Relaxed structures: Fm-3m ZrO2(111) on C2/m Y2Si2O7(010)

6 cells of ZrO2(111) on 2 of Y2Si2O7(010), with [10-1] along [100]; the film is strained by −0.7% and −4.6% in the plane and +3.2% along its normal. The learned potential PET-MAD placed the film on the substrate, for up to three pairs of terminations. DFT then relaxed up to 6 Å on each side of the interface, with the rest of the substrate held and the rest of the film rigid, and the same atoms of each slab alone.

The interface (154 O, 20 Si, 20 Y and 42 Zr atoms), relaxed in r2SCAN+rVV10:
236
Lattice="-1.3984 6.7325 0 -9.4354 0 0 0 0 56" pbc="T T F"
Y -5.419 3.368 6.535
Y -0.701 3.368 6.535
O -8.574 1.823 6.587
O -3.856 1.823 6.587
O -6.982 4.914 6.585
O -2.265 4.914 6.585
O -7.079 0 7.959
O -2.361 0 7.959
Si -7.799 1.46 7.956
Si -3.081 1.46 7.956
Si -7.755 5.273 7.955
Si -3.037 5.273 7.955
O -6.536 2.505 8.112
O -1.819 2.505 8.112
O -9.018 4.228 8.113
O -4.3 4.228 8.113
O -8.73 1.572 9.308
O -4.012 1.572 9.308
O -6.823 5.163 9.307
O -2.105 5.163 9.307
Y -5.418 3.368 9.836
Y -0.701 3.368 9.836
Y -4.718 0.002 10.747
Y 0 0.002 10.747
O -6.135 1.765 11.193
O -1.417 1.765 11.193
O -9.418 4.969 11.194
O -4.7 4.969 11.194
O -8.261 0.807 12.523
O -3.543 0.807 12.523
Si -7.061 1.897 12.523
Si -2.344 1.897 12.523
O -7.776 3.366 12.523
O -3.058 3.366 12.523
Si -8.49 4.835 12.523
Si -3.773 4.835 12.523
O -7.291 5.925 12.523
O -2.573 5.925 12.523
O -6.137 1.777 13.863
O -1.419 1.777 13.863
O -9.415 4.956 13.863
O -4.697 4.956 13.863
Y -4.718 0 14.262
Y 0 0 14.262
Y -5.417 3.366 15.266
Y -0.699 3.366 15.266
O -8.715 1.589 15.665
O -3.998 1.589 15.665
O -6.836 5.143 15.665
O -2.118 5.143 15.665
O -7.077 0 17.005
O -2.359 0 17.005
Si -7.791 1.469 17.005
Si -3.073 1.469 17.005
O -6.591 2.559 17.005
O -1.874 2.559 17.005
O -8.96 4.174 17.005
O -4.242 4.174 17.005
Si -7.76 5.263 17.005
Si -3.043 5.263 17.005
O -8.715 1.589 18.345
O -3.998 1.589 18.345
O -6.836 5.143 18.345
O -2.118 5.143 18.345
Y -5.417 3.366 18.744
Y -0.699 3.366 18.744
Y -4.718 0 19.749
Y 0 0 19.749
O -6.137 1.777 20.148
O -1.419 1.777 20.148
O -9.415 4.956 20.148
O -4.697 4.956 20.148
O -8.261 0.807 21.488
O -3.543 0.807 21.488
Si -7.061 1.897 21.488
Si -2.344 1.897 21.488
O -7.776 3.366 21.488
O -3.058 3.366 21.488
Si -8.49 4.835 21.488
Si -3.773 4.835 21.488
O -7.291 5.925 21.488
O -2.573 5.925 21.488
O -1.442 1.694 22.807
O -6.097 1.804 22.815
O -9.438 4.943 22.805
O -4.72 4.998 22.796
Y -4.71 0.026 23.272
Y -10.815 6.716 23.269
Y -0.905 3.334 24.123
Y -5.195 3.381 24.194
O -2.255 5.084 24.572
O -8.898 1.644 24.702
O -3.918 1.592 24.756
O -6.579 5.254 24.931
O -9.01 4.263 25.509
O -7.126 0.106 25.586
O -6.544 2.617 25.661
Si -7.77 1.576 25.878
Si -7.912 5.384 25.858
O -3.719 6.697 26.022
Si -3.013 1.419 26.125
O -1.823 2.522 26.116
O -4.181 4.158 26.115
Si -2.958 5.258 26.061
O -1.888 5.148 27.245
O -8.228 1.921 27.394
Y -9.799 3.584 27.416
Y -5.878 3.78 27.401
O -3.92 1.451 27.521
O -7.701 5.048 27.455
O -5.306 5.438 28.932
O -5.757 2.647 29.285
Zr -4.008 0.741 29.421
O -1.796 1.181 29.435
O -9.042 3.461 29.552
O -8.343 0.052 29.732
O -2.74 4.541 29.834
Zr -7.464 1.867 30.213
O -5.889 0.29 30.293
Zr -4.739 4.171 30.448
Zr -8.397 5.285 30.444
Zr -2.219 6.429 30.45
Zr -1.593 2.945 30.616
O -3.613 2.382 30.808
O -6.886 3.984 31.117
O -4.35 6.195 31.186
O -9.502 1.675 31.388
O -10.202 4.837 31.356
O -7.146 1.777 32.332
O -4.785 4.079 32.596
O -8.228 5.486 32.593
O -2.278 6.36 32.612
O -1.764 3.02 32.699
O -4.281 0.848 32.921
Zr -6.919 3.786 33.253
Zr -4.315 6.061 33.334
Zr -10.361 4.928 33.448
Zr -9.697 1.504 33.458
Zr -6.171 0.438 33.597
Zr -3.621 2.647 33.618
O -8.899 3.381 33.994
O -8.303 0.104 34.223
O -6.244 5.542 34.206
O -2.143 1.143 34.265
O -5.657 2.408 34.329
O -2.887 4.599 34.302
O -6.284 0.397 35.747
O -9.662 1.519 35.747
O -3.604 2.641 35.747
O -6.983 3.763 35.747
O -10.361 4.885 35.747
O -4.304 6.007 35.747
Zr -8.293 0.032 36.524
Zr -2.236 1.154 36.524
Zr -5.614 2.276 36.524
Zr -8.992 3.398 36.524
Zr -2.935 4.52 36.524
Zr -6.313 5.642 36.524
O -4.246 0.79 37.3
O -7.624 1.913 37.3
O -1.567 3.035 37.3
O -4.945 4.157 37.3
O -8.324 5.279 37.3
O -2.266 6.401 37.3
O -8.303 0.022 38.775
O -2.245 1.145 38.775
O -5.624 2.267 38.775
O -9.002 3.389 38.775
O -2.945 4.511 38.775
O -6.323 5.633 38.775
Zr -4.255 0.78 39.552
Zr -7.633 1.902 39.552
Zr -1.576 3.024 39.552
Zr -4.954 4.146 39.552
Zr -8.332 5.268 39.552
Zr -2.275 6.39 39.552
O -6.265 0.416 40.328
O -9.643 1.539 40.328
O -3.586 2.661 40.328
O -6.965 3.783 40.328
O -10.343 4.905 40.328
O -4.285 6.027 40.328
O -4.264 0.771 41.803
O -7.643 1.893 41.803
O -1.585 3.015 41.803
O -4.964 4.137 41.803
O -8.342 5.259 41.803
O -2.285 6.381 41.803
Zr -6.274 0.406 42.58
Zr -9.652 1.528 42.58
Zr -3.595 2.65 42.58
Zr -6.973 3.772 42.58
Zr -10.351 4.894 42.58
Zr -4.294 6.016 42.58
O -8.284 0.043 43.355
O -2.227 1.165 43.355
O -5.605 2.287 43.355
O -8.983 3.409 43.355
O -2.926 4.531 43.355
O -6.304 5.653 43.355
O -6.307 0.371 44.826
O -9.685 1.493 44.826
O -3.628 2.615 44.826
O -7.006 3.737 44.826
O -10.384 4.859 44.826
O -4.327 5.981 44.826
Zr -8.323 0 45.599
Zr -2.265 1.122 45.599
Zr -5.644 2.244 45.599
Zr -9.022 3.366 45.599
Zr -2.965 4.488 45.599
Zr -6.343 5.61 45.599
O -4.279 0.758 46.381
O -7.657 1.88 46.381
O -1.6 3.002 46.381
O -4.978 4.124 46.381
O -8.356 5.246 46.381
O -2.299 6.368 46.381
O -2.305 1.082 47.804
O -5.684 2.204 47.804
O -9.062 3.326 47.804
O -3.005 4.448 47.804
O -6.383 5.57 47.804
O -9.761 6.692 47.804
Zr -4.283 0.739 48.584
Zr -7.661 1.861 48.584
Zr -1.604 2.983 48.584
Zr -4.982 4.105 48.584
Zr -8.361 5.227 48.584
Zr -2.303 6.349 48.584
O -6.354 0.337 49.435
O -9.732 1.459 49.435
O -3.675 2.581 49.435
O -7.053 3.703 49.435
O -10.431 4.825 49.435
O -4.374 5.948 49.435

The strained slab of Fm-3m ZrO2(111) alone (84 O and 42 Zr atoms), relaxed in r2SCAN+rVV10:
126
Lattice="-1.3984 6.7325 0 -9.4354 0 0 0 0 33.6" pbc="T T F"
O -8.198 0.099 6.906
O -2.142 1.22 6.906
O -5.52 2.343 6.906
O -8.898 3.465 6.905
O -2.841 4.587 6.905
O -6.219 5.709 6.905
Zr -4.21 0.823 7.752
Zr -7.589 1.945 7.753
Zr -1.532 3.067 7.753
Zr -4.91 4.189 7.753
Zr -8.288 5.311 7.753
Zr -2.232 6.433 7.753
O -6.191 0.473 8.53
O -9.57 1.596 8.53
O -3.512 2.718 8.53
O -6.89 3.84 8.53
O -10.269 4.962 8.53
O -4.211 6.084 8.531
O -4.219 0.8 9.955
O -7.597 1.922 9.955
O -1.54 3.044 9.955
O -4.918 4.166 9.955
O -8.297 5.288 9.955
O -2.239 6.41 9.955
Zr -6.23 0.433 10.739
Zr -9.609 1.555 10.739
Zr -3.552 2.677 10.739
Zr -6.93 3.799 10.739
Zr -10.308 4.921 10.739
Zr -4.251 6.043 10.739
O -8.246 0.065 11.519
O -2.189 1.186 11.519
O -5.568 2.308 11.519
O -8.946 3.43 11.519
O -2.889 4.553 11.519
O -6.267 5.675 11.519
O -6.272 0.393 12.996
O -9.65 1.515 12.996
O -3.593 2.637 12.996
O -6.971 3.759 12.996
O -10.349 4.881 12.996
O -4.292 6.003 12.996
Zr -8.281 0.028 13.773
Zr -2.224 1.15 13.773
Zr -5.602 2.272 13.773
Zr -8.98 3.394 13.773
Zr -2.923 4.516 13.773
Zr -6.301 5.638 13.773
O -4.234 0.787 14.549
O -7.613 1.909 14.549
O -1.555 3.031 14.549
O -4.934 4.153 14.549
O -8.312 5.275 14.549
O -2.255 6.397 14.549
O -8.291 0.019 16.024
O -2.233 1.141 16.024
O -5.612 2.263 16.024
O -8.99 3.385 16.024
O -2.933 4.507 16.024
O -6.311 5.629 16.024
Zr -4.243 0.776 16.801
Zr -7.621 1.898 16.801
Zr -1.564 3.02 16.801
Zr -4.942 4.142 16.801
Zr -8.32 5.264 16.801
Zr -2.263 6.387 16.801
O -6.253 0.413 17.577
O -9.632 1.535 17.577
O -3.574 2.657 17.577
O -6.953 3.779 17.577
O -10.331 4.901 17.577
O -4.274 6.023 17.577
O -4.253 0.767 19.052
O -7.631 1.889 19.052
O -1.574 3.011 19.052
O -4.952 4.133 19.052
O -8.33 5.255 19.052
O -2.273 6.378 19.052
Zr -6.262 0.402 19.829
Zr -9.64 1.524 19.829
Zr -3.583 2.646 19.829
Zr -6.961 3.768 19.829
Zr -10.339 4.891 19.829
Zr -4.282 6.013 19.829
O -8.272 0.039 20.605
O -2.215 1.161 20.605
O -5.593 2.283 20.605
O -8.972 3.405 20.605
O -2.914 4.527 20.605
O -6.293 5.649 20.605
O -6.295 0.367 22.075
O -9.673 1.489 22.075
O -3.616 2.611 22.075
O -6.994 3.734 22.075
O -10.373 4.856 22.075
O -4.315 5.978 22.075
Zr -2.254 1.118 22.849
Zr -5.632 2.24 22.849
Zr -9.01 3.362 22.849
Zr -2.953 4.484 22.849
Zr -6.331 5.606 22.849
Zr -9.709 6.729 22.849
O -4.267 0.754 23.63
O -7.645 1.876 23.63
O -1.588 2.998 23.63
O -4.966 4.12 23.63
O -8.345 5.242 23.63
O -2.287 6.365 23.63
O -2.294 1.079 25.054
O -5.672 2.2 25.054
O -9.05 3.323 25.054
O -2.993 4.445 25.054
O -6.371 5.567 25.054
O -9.749 6.689 25.054
Zr -4.271 0.735 25.834
Zr -7.65 1.857 25.834
Zr -1.592 2.979 25.834
Zr -4.971 4.101 25.834
Zr -8.349 5.223 25.834
Zr -2.292 6.345 25.834
O -6.342 0.334 26.685
O -9.72 1.456 26.685
O -3.663 2.578 26.685
O -7.041 3.7 26.685
O -10.419 4.822 26.685
O -4.362 5.944 26.685
